Relaxed structures: Ga on In2AsP(110)

The contact is strained to fit the semiconductor's face, in one or more orientations, and the learned potential PET-MAD chose the terminations. DFT then relaxed each cell, with the semiconductor's middle held.

A periodic cell with two interfaces (As22Ga63In36P18), relaxed in r2SCAN:
139
Lattice="0 6.001 0 -12.7437 0 0 -0.4657 2.8477 43.044" pbc="T T T"
P -10.62 1.5 1.062
P -6.372 1.5 1.062
P -2.124 1.5 1.062
In -12.744 6.048 1.062
In -8.496 6.048 1.062
In -4.248 6.048 1.062
In -10.62 2.953 3.186
In -6.372 2.953 3.186
In -2.124 2.953 3.186
As -12.744 4.501 3.186
As -8.496 4.501 3.186
As -4.248 4.501 3.186
P -10.62 1.5 5.309
P -6.372 1.5 5.309
P -2.124 1.5 5.309
In -12.744 6.048 5.309
In -8.496 6.048 5.309
In -4.248 6.048 5.309
In -10.607 2.978 7.417
In -6.392 2.955 7.432
In -2.129 2.974 7.409
As -12.737 4.514 7.439
As -4.261 4.494 7.445
As -8.502 4.53 7.467
P -6.392 1.417 9.488
P -2.142 1.472 9.477
In -12.713 6.122 9.537
P -10.611 1.59 9.578
In -4.254 6.013 9.605
In -8.551 6.039 9.651
Ga -10.676 2.886 11.581
In -2.056 2.869 11.605
As -12.633 4.46 11.554
In -6.406 2.73 11.662
As -8.599 4.313 11.684
As -4.268 4.392 11.708
Ga -11.122 1.657 13.719
Ga -7.888 1.621 13.831
Ga -12.762 5.508 13.759
Ga -4.976 1.734 13.905
Ga -1.253 1.813 13.881
Ga -8.417 5.024 14.032
Ga -4.285 5.102 14.057
Ga -3.109 3.029 15.195
Ga -6.572 3.319 15.348
Ga -12.403 3.372 15.275
Ga -10.601 5.63 15.297
Ga -6.362 5.949 15.319
Ga -9.647 3.063 15.362
Ga -2.172 5.889 15.408
Ga -12.86 5.947 17.294
Ga -3.481 6.368 17.538
Ga -3.067 2.967 17.678
Ga -0.326 3.243 17.669
Ga -10.127 6.216 17.693
Ga -9.485 2.768 17.831
Ga -6.727 3.367 17.814
Ga -6.269 5.99 17.779
Ga -1.52 1.408 19.193
Ga -5.054 1.885 19.233
Ga -4.598 4.503 19.169
Ga -1.836 4.816 19.18
Ga -8.392 4.863 19.22
Ga -7.817 1.442 19.324
Ga -11.577 1.713 19.252
Ga -11.177 4.372 19.265
Ga -1.452 4.238 21.533
Ga -1.877 1.651 21.608
Ga -5.213 4.686 21.595
Ga -4.617 7.359 21.605
Ga -8.315 1.991 21.688
Ga -7.809 4.528 21.663
Ga -11.47 4.797 21.712
Ga -10.999 7.414 21.666
Ga -3.543 3.258 23.002
Ga -3.01 5.754 23
Ga -12.595 2.891 23.08
Ga -6.645 6.609 23.107
Ga -9.301 6.026 23.247
Ga -0.258 6.247 23.241
Ga -9.809 3.469 23.311
Ga -6.237 3.195 23.678
Ga -4.828 6.013 24.931
Ga -1.088 2.694 25.195
Ga -9.895 7.557 25.195
Ga -3.597 2.283 25.318
Ga -1.944 6.117 25.346
Ga -7.524 6.103 25.537
Ga -12.116 6.612 25.785
Ga -9.225 4.091 25.876
Ga -4.727 4.216 26.597
Ga -5.639 1.82 26.964
Ga -2.202 4.262 26.964
Ga -8.301 1.973 27.157
As -11.263 4.687 27.199
Ga -12.785 2.739 27.443
Ga -7.077 4.213 27.466
In -2.56 5.7 29.186
As -4.895 7.083 29.214
Ga -11.024 5.828 29.401
As -8.91 7.123 29.365
As -0.321 7.278 29.364
Ga -6.918 5.632 29.511
In -4.738 2.829 31.249
In -8.976 2.902 31.331
P -11.074 4.409 31.316
In -0.448 2.934 31.398
P -6.839 4.309 31.434
P -2.612 4.311 31.353
As -4.713 7.351 33.442
In -11.078 5.814 33.49
In -6.836 5.807 33.527
In -2.608 5.781 33.478
As -0.474 7.341 33.488
As -8.963 7.362 33.472
In -8.967 2.894 35.612
In -4.709 2.882 35.595
In -0.47 2.888 35.614
P -11.09 4.347 35.6
P -6.836 4.338 35.624
P -2.591 4.345 35.608
In -11.086 5.8 37.735
In -6.838 5.8 37.735
In -2.59 5.8 37.735
As -8.962 7.349 37.735
As -4.714 7.349 37.735
As -0.466 7.349 37.735
In -8.962 2.895 39.858
In -4.714 2.895 39.858
In -0.466 2.895 39.858
P -11.086 4.348 39.858
P -6.838 4.348 39.858
P -2.59 4.348 39.858
In -11.086 5.8 41.982
In -6.838 5.8 41.982
In -2.59 5.8 41.982
As -8.962 7.349 41.982
As -4.714 7.349 41.982
As -0.466 7.349 41.982

A periodic cell with two interfaces (As26Ga72In52P28), relaxed in r2SCAN:
178
Lattice="8.4958 0 0 0 12.0019 0 -1.0391 3.0386 42.1048" pbc="T T T"
P 2.124 1.5 1.062
P 6.372 1.5 1.062
In 0 6.048 1.062
In 4.248 6.048 1.062
P 2.124 7.501 1.062
P 6.372 7.501 1.062
In 0 12.049 1.062
In 4.248 12.049 1.062
In 2.124 2.953 3.186
In 6.372 2.953 3.186
As 0 4.501 3.186
As 4.248 4.501 3.186
In 2.124 8.954 3.186
In 6.372 8.954 3.186
As 0 10.502 3.186
As 4.248 10.502 3.186
P 2.124 1.5 5.309
P 6.372 1.5 5.309
In 0 6.048 5.309
In 4.248 6.048 5.309
P 2.124 7.501 5.309
P 6.372 7.501 5.309
In 0 12.049 5.309
In 4.248 12.049 5.309
In 2.12 2.968 7.418
In 6.367 2.968 7.418
In 2.119 8.949 7.427
In 6.367 8.949 7.427
As -0.005 10.496 7.423
As 4.243 10.496 7.423
As -0.004 4.51 7.453
As 4.244 4.51 7.453
P 2.115 1.517 9.537
P 6.363 1.517 9.537
P 2.115 7.47 9.527
P 6.363 7.47 9.527
In -0.009 12.069 9.524
In 4.239 12.069 9.524
In -0.009 6.024 9.616
In 4.239 6.024 9.616
In 2.111 2.986 11.648
In 6.359 2.986 11.648
In 2.11 8.935 11.619
In 6.358 8.935 11.619
As -0.014 10.484 11.613
As 4.234 10.484 11.613
As -0.013 4.522 11.793
As 4.235 4.522 11.793
P 2.109 1.492 13.739
P 6.357 1.492 13.739
P 2.108 7.433 13.707
P 6.356 7.433 13.707
In -0.015 12.045 13.721
In 4.233 12.045 13.721
In -0.015 5.993 14.045
In 4.233 5.993 14.045
Ga 2.102 8.853 15.561
Ga 6.35 8.853 15.561
As -0.022 10.203 15.611
As 4.226 10.203 15.611
Ga 2.124 2.698 15.784
Ga 6.372 2.698 15.784
Ga -0.008 4.076 16.261
Ga 4.24 4.076 16.261
Ga -0.021 6.552 16.996
Ga 4.226 6.552 16.996
Ga 2.091 12.907 17.581
Ga 6.339 12.907 17.581
Ga -0.017 11.412 17.732
Ga 4.231 11.412 17.732
Ga 2.117 4.985 17.913
Ga 6.364 4.985 17.913
Ga 2.113 7.787 17.92
Ga 6.361 7.787 17.92
Ga -0.042 2.332 18.376
Ga 4.206 2.332 18.376
Ga 2.116 10.276 18.752
Ga 6.364 10.276 18.752
Ga 0.074 7.285 19.693
Ga 4.322 7.285 19.693
Ga 2.092 1.639 20.115
Ga 6.34 1.639 20.115
Ga 2.098 4.29 20.362
Ga 6.346 4.29 20.362
Ga 0.031 10.016 20.439
Ga 4.279 10.016 20.439
Ga 2.201 8.295 20.942
Ga 6.449 8.295 20.942
Ga -0.021 2.706 21.2
Ga 4.227 2.706 21.2
Ga -0.037 5.48 21.464
Ga 4.211 5.48 21.464
Ga 2.151 11.509 21.457
Ga 6.399 11.509 21.457
Ga 0.029 11.02 22.976
Ga 4.277 11.02 22.976
Ga 2.091 5.044 23.054
Ga 6.339 5.044 23.054
Ga 2.163 7.793 23.416
Ga 6.411 7.793 23.416
Ga -0.009 1.71 23.462
Ga 4.239 1.71 23.462
Ga -0.009 6.265 24.175
Ga 4.239 6.265 24.175
Ga 2.146 12.228 24.239
Ga 6.393 12.228 24.239
Ga 2.073 2.981 24.439
Ga 6.321 2.981 24.439
Ga 0.08 8.99 24.406
Ga 4.328 8.99 24.406
Ga -0.126 2.543 26.137
Ga 4.122 2.543 26.137
Ga 2.321 8.521 26.18
Ga 6.569 8.521 26.18
Ga -0.291 5.352 26.535
Ga 3.956 5.352 26.535
Ga 2.468 11.348 26.587
Ga 6.715 11.348 26.587
Ga 1.965 3.702 27.116
Ga 6.213 3.702 27.116
Ga 0.223 9.724 27.053
Ga 4.471 9.724 27.053
Ga 3.407 7.367 28.195
Ga 7.655 7.367 28.195
Ga 3.078 13.391 28.177
Ga 7.326 13.391 28.177
Ga 1.341 5.943 28.551
Ga 5.588 5.943 28.551
Ga 0.874 11.968 28.575
Ga 5.122 11.968 28.576
In 3.263 8.996 30.347
In 7.511 8.996 30.347
In 3.18 3.005 30.351
In 7.428 3.006 30.351
P 1.067 4.505 30.435
P 5.314 4.505 30.435
P 1.127 10.5 30.428
P 5.375 10.5 30.428
As 3.196 7.524 32.54
As 7.444 7.524 32.54
As 3.233 13.521 32.534
As 7.481 13.521 32.534
In 1.07 5.971 32.561
In 5.318 5.97 32.561
In 1.111 11.968 32.56
In 5.359 11.968 32.56
In 3.214 3.075 34.663
In 7.462 3.075 34.663
P 1.089 4.525 34.681
P 5.337 4.525 34.681
In 3.211 9.077 34.664
In 7.459 9.077 34.664
P 1.088 10.526 34.682
P 5.336 10.526 34.682
In 1.085 5.991 36.796
In 5.333 5.991 36.796
As 3.209 7.54 36.796
As 7.457 7.54 36.796
In 1.085 11.992 36.796
In 5.333 11.992 36.796
As 3.209 13.541 36.796
As 7.457 13.541 36.796
In 3.209 3.086 38.919
In 7.457 3.086 38.919
P 1.085 4.539 38.919
P 5.333 4.539 38.919
In 3.209 9.087 38.919
In 7.457 9.087 38.919
P 1.085 10.54 38.919
P 5.333 10.54 38.919
In 1.085 5.991 41.043
In 5.333 5.991 41.043
As 3.209 7.54 41.043
As 7.457 7.54 41.043
In 1.085 11.992 41.043
In 5.333 11.992 41.043
As 3.209 13.541 41.043
As 7.457 13.541 41.043

A periodic cell with two interfaces (As19Ga54In35P20), relaxed in r2SCAN:
128
Lattice="-4.2479 6.001 0 -8.4958 -6.001 0 -1.403 0.733 40.2241" pbc="T T T"
In -8.496 -5.954 1.062
In -8.496 0.047 1.062
In -4.248 0.047 1.062
P -10.62 1.5 1.062
P -6.372 1.5 1.062
P -2.124 1.5 1.062
In -10.62 -3.048 3.186
In -6.372 -3.048 3.186
As -8.496 -1.5 3.186
As -4.248 -1.5 3.186
In -6.372 2.953 3.186
As -4.248 4.501 3.186
In -12.744 0.047 5.309
In -8.496 0.047 5.309
In -4.248 0.047 5.309
P -10.62 1.5 5.309
P -6.372 1.5 5.309
P -2.124 1.5 5.309
In -10.619 -3.042 7.428
In -6.368 -3.035 7.409
As -8.494 -1.492 7.439
In -6.378 2.966 7.418
As -4.248 4.508 7.446
As -4.252 -1.477 7.457
P -10.615 1.497 9.503
P -6.385 1.534 9.546
P -2.12 1.509 9.544
In -12.743 0.047 9.586
In -8.493 0.039 9.583
In -4.256 0.083 9.589
In -6.375 -3.029 11.589
In -6.349 3.027 11.642
As -8.527 -1.519 11.718
As -4.266 -1.454 11.75
As -4.192 4.524 11.746
In -10.625 -3.165 11.755
P -10.519 1.281 13.53
Ga -8.457 0.016 13.637
P -6.435 1.334 13.563
Ga -12.562 -0.004 13.721
Ga -4.519 -0.075 13.774
Ga -2.105 1.224 13.896
Ga -6.556 -3.431 15.448
Ga -2.696 -0.964 15.4
Ga -3.097 2.869 15.535
Ga -6.622 2.539 15.567
Ga -8.108 -1.259 15.718
Ga -5.39 -1.198 15.991
Ga -9.045 -3.829 16.069
Ga -12.374 -0.806 16.131
Ga -8.755 2.321 16.984
Ga -10.111 -1.544 17.365
Ga -6.703 0.465 17.43
Ga -4.807 2.317 17.427
Ga -11.082 0.99 17.585
Ga -5.87 5.414 17.695
Ga -2.27 1.98 18.074
Ga -4.007 -1.361 18.222
Ga -8.286 -0.727 19.022
Ga -8.704 -5.023 19.408
Ga -9.011 1.993 19.474
Ga -5.33 3.79 19.64
Ga -5.493 1.081 19.764
Ga -7.096 -2.805 19.866
Ga -11.27 -2.618 20.148
Ga -10.579 -0.149 20.191
Ga -4.913 -1.43 20.602
Ga -7.237 2.563 21.183
Ga -5.574 5.677 21.438
Ga -3.446 1.191 21.571
Ga -8.554 -1.588 21.674
Ga -7.93 -4.312 21.863
Ga -10.654 -2.71 22.784
Ga -7.723 0.664 22.813
Ga -7.595 4.535 22.756
Ga -6.087 -1.394 22.935
Ga -10.37 0.062 22.873
Ga -5.311 2.15 23.027
Ga -4.278 4.873 23.485
Ga -8.65 -4.259 24.391
Ga -6.379 -2.993 24.84
Ga -2.7 1.785 24.905
Ga -9.18 0.916 25.039
Ga -3.385 -0.65 25.133
Ga -6.525 0.863 25.1
Ga -5.769 3.371 25.249
Ga -5.027 5.725 25.96
Ga -8.087 2.999 26.451
As -9.884 -0.972 26.551
Ga -5.567 -0.889 26.598
Ga -3.499 3.442 26.602
Ga -7.8 -2.301 26.818
In -1.39 0.735 28.403
P -7.744 -3.791 28.626
In -9.87 0.687 28.632
Ga -5.631 0.689 28.568
P -7.67 2.077 28.607
P -3.622 2.116 28.591
As -5.639 -0.701 30.617
In -7.777 3.698 30.63
As -5.637 5.223 30.587
In -7.743 -2.292 30.71
As -9.93 -0.84 30.746
In -3.564 3.605 30.687
P -7.768 -3.775 32.803
In -9.893 0.782 32.805
In -5.657 0.779 32.79
In -1.394 0.753 32.751
P -3.524 2.203 32.823
P -7.778 2.251 32.771
In -7.775 -2.315 34.915
As -9.899 -0.767 34.915
As -5.651 -0.767 34.915
In -7.775 3.686 34.915
In -3.527 3.686 34.915
As -5.651 5.234 34.915
P -7.775 -3.768 37.039
In -9.899 0.78 37.039
In -5.651 0.78 37.039
In -1.403 0.78 37.039
P -7.775 2.233 37.039
P -3.527 2.233 37.039
In -7.775 -2.315 39.162
As -9.899 -0.767 39.162
As -5.651 -0.767 39.162
In -7.775 3.686 39.162
In -3.527 3.686 39.162
As -5.651 5.234 39.162

A periodic cell with two interfaces (As18Ga48In35P18), relaxed in r2SCAN:
119
Lattice="4.2479 6.001 0 -8.4958 6.001 0 1.6786 1.7506 37.6112" pbc="T T T"
In -4.248 6.048 1.062
In 0 6.048 1.062
In 4.248 6.048 1.062
P -6.372 7.501 1.062
P -2.124 7.501 1.062
P 2.124 7.501 1.062
In -2.124 2.953 3.186
In 2.124 2.953 3.186
As -4.248 4.501 3.186
As 0 4.501 3.186
In -2.124 8.954 3.186
As -4.248 10.502 3.186
In -4.248 6.048 5.309
In 0 6.048 5.309
In 4.248 6.048 5.309
P -6.372 7.501 5.309
P -2.124 7.501 5.309
P 2.124 7.501 5.309
In -2.131 2.939 7.44
In 2.122 2.969 7.426
As -0.018 4.501 7.439
In -2.134 8.966 7.425
As -4.249 10.521 7.447
As -4.248 4.506 7.451
P 2.107 7.443 9.54
In -4.29 6.068 9.578
In -0.048 6.054 9.564
In 4.284 6.055 9.592
P -2.157 7.52 9.559
P -6.374 7.551 9.563
Ga -2.114 8.866 11.506
As -4.405 4.401 11.639
As -0.061 4.391 11.615
As -4.06 10.4 11.646
In -2.209 2.838 11.69
In 2.197 2.962 11.731
Ga -1.716 7.624 13.686
Ga -5.151 5.393 13.795
Ga -0.211 5.288 13.87
Ga 1 7.47 13.914
Ga -3.835 11.354 13.916
Ga -0.624 1.721 13.979
Ga -6.326 7.632 14.023
Ga 2.299 5.321 15.127
Ga -2.607 5.457 15.089
Ga 0.047 9.387 15.263
Ga -2.618 9.652 15.371
Ga -4.058 7.603 15.499
Ga -0.24 3.576 15.765
Ga 2.117 7.88 16.299
Ga -6.566 8.142 16.568
Ga -3.233 11.832 16.822
Ga -1.118 5.649 17.26
Ga -0.239 7.919 17.509
Ga -1.347 10.242 17.647
Ga 2.892 5.735 17.728
Ga -3.621 5.797 17.677
Ga 0.987 4.193 18.011
Ga -4.359 8.212 18.089
Ga 2.103 7.988 18.983
Ga -3.656 10.316 19.142
Ga -6.739 7.859 19.314
Ga -1.484 4.327 19.434
Ga -0.276 7.955 20.112
Ga 4.051 6.577 20.257
Ga -4.513 6.739 20.291
Ga -1.192 10.371 20.327
Ga 1.024 4.085 20.604
Ga -2.138 6.429 20.934
Ga 1.69 6.389 21.185
Ga -5.547 8.617 21.851
Ga -3.511 10.255 21.868
Ga -1.474 4.148 22.087
Ga 0.355 2.332 22.419
Ga 0.964 8.504 22.508
Ga -1.635 8.569 22.511
Ga -5.755 6.076 22.683
Ga -2.12 6.156 23.622
Ga 4.548 6.197 23.731
Ga 1.831 6.398 23.788
Ga 2.934 4.101 23.91
Ga 0.082 10.616 23.998
Ga 0.04 4.631 24.2
In -2.483 7.81 25.756
In -6.941 7.459 25.855
In 1.706 7.935 25.916
P -4.82 9.021 25.878
P -0.42 9.396 25.978
P -0.338 3.263 26.062
As -2.537 6.336 27.991
As 1.73 6.297 28.015
In -4.756 10.583 27.997
In -0.408 4.783 28.108
In -0.402 10.766 28.129
As -2.625 12.134 28.111
P -0.439 3.275 30.189
In -6.849 7.778 30.166
In -2.56 7.814 30.167
In 1.711 7.792 30.174
P -4.72 9.22 30.178
P -0.413 9.247 30.195
In -0.445 4.703 32.302
As -2.569 6.252 32.302
As 1.679 6.252 32.302
In -4.693 10.704 32.302
In -0.445 10.704 32.302
As -2.569 12.253 32.302
P -0.445 3.251 34.426
In -6.817 7.799 34.426
In -2.569 7.799 34.426
In 1.679 7.799 34.426
P -4.693 9.252 34.426
P -0.445 9.252 34.426
In -0.445 4.703 36.549
As -2.569 6.252 36.549
As 1.679 6.252 36.549
In -4.693 10.704 36.549
In -0.445 10.704 36.549
As -2.569 12.253 36.549
